Relaxed crystal structures

NaNi2Se2 (I4/mmm), relaxed in r2SCAN:
{"group": "I4/mmm", "cell": {"a": 3.733, "c": 13.215}, "sites": [["Na", "2a", 0, 0, 0], ["Ni", "4d", 0, 0.5, 0.25], ["Se", "4e", 0, 0, 0.3625]]}

Co2InSe2 (I4/mmm), relaxed in r2SCAN:
{"group": "I4/mmm", "cell": {"a": 3.726, "c": 14.698}, "sites": [["In", "2a", 0, 0, 0], ["Co", "4d", 0, 0.5, 0.25], ["Se", "4e", 0, 0, 0.3575]]}

Ni2MnSe2 (Immm), relaxed in r2SCAN:
{"group": "Immm", "cell": {"a": 3.646, "b": 3.729, "c": 13.446}, "sites": [["Ni", "4i", 0, 0, 0.2594], ["Mn", "2a", 0, 0, 0], ["Se", "4j", 0.5, 0, 0.135]]}

BaCo2Se2 (I4/mmm), relaxed in r2SCAN:
{"group": "I4/mmm", "cell": {"a": 3.925, "c": 13.377}, "sites": [["Ba", "2a", 0, 0, 0], ["Co", "4d", 0, 0.5, 0.25], ["Se", "4e", 0, 0, 0.3587]]}

KFe2Se2 (C2/m), relaxed in r2SCAN:
{"group": "C2/m", "cell": {"a": 14.805, "b": 3.757, "c": 3.948, "beta": 102.93}, "sites": [["K", "2a", 0, 0, 0], ["Fe", "4i", 0.2573, 0, 0.798], ["Se", "4i", 0.3595, 0, 0.3822]]}

NaFe2Se2 (C2/m), relaxed in r2SCAN:
{"group": "C2/m", "cell": {"a": 13.772, "b": 3.698, "c": 3.904, "beta": 96.15}, "sites": [["Na", "2a", 0, 0, 0], ["Fe", "4i", 0.2581, 0, 0.7947], ["Se", "4i", 0.3673, 0, 0.3369]]}

KMn2Se2 (Fmmm), relaxed in r2SCAN:
{"group": "Fmmm", "cell": {"a": 5.544, "b": 5.906, "c": 14.227}, "sites": [["K", "4a", 0, 0, 0], ["Mn", "8f", 0.25, 0.25, 0.25], ["Se", "8i", 0, 0, 0.3605]]}

RbNi2Se2 (I4/mmm), relaxed in r2SCAN:
{"group": "I4/mmm", "cell": {"a": 3.854, "c": 14.334}, "sites": [["Rb", "2a", 0, 0, 0], ["Ni", "4d", 0, 0.5, 0.25], ["Se", "4e", 0, 0, 0.3494]]}

LaCo2Se2 (I4/mmm), relaxed in r2SCAN:
{"group": "I4/mmm", "cell": {"a": 3.932, "c": 11.544}, "sites": [["La", "2a", 0, 0, 0], ["Co", "4d", 0, 0.5, 0.25], ["Se", "4e", 0, 0, 0.3603]]}
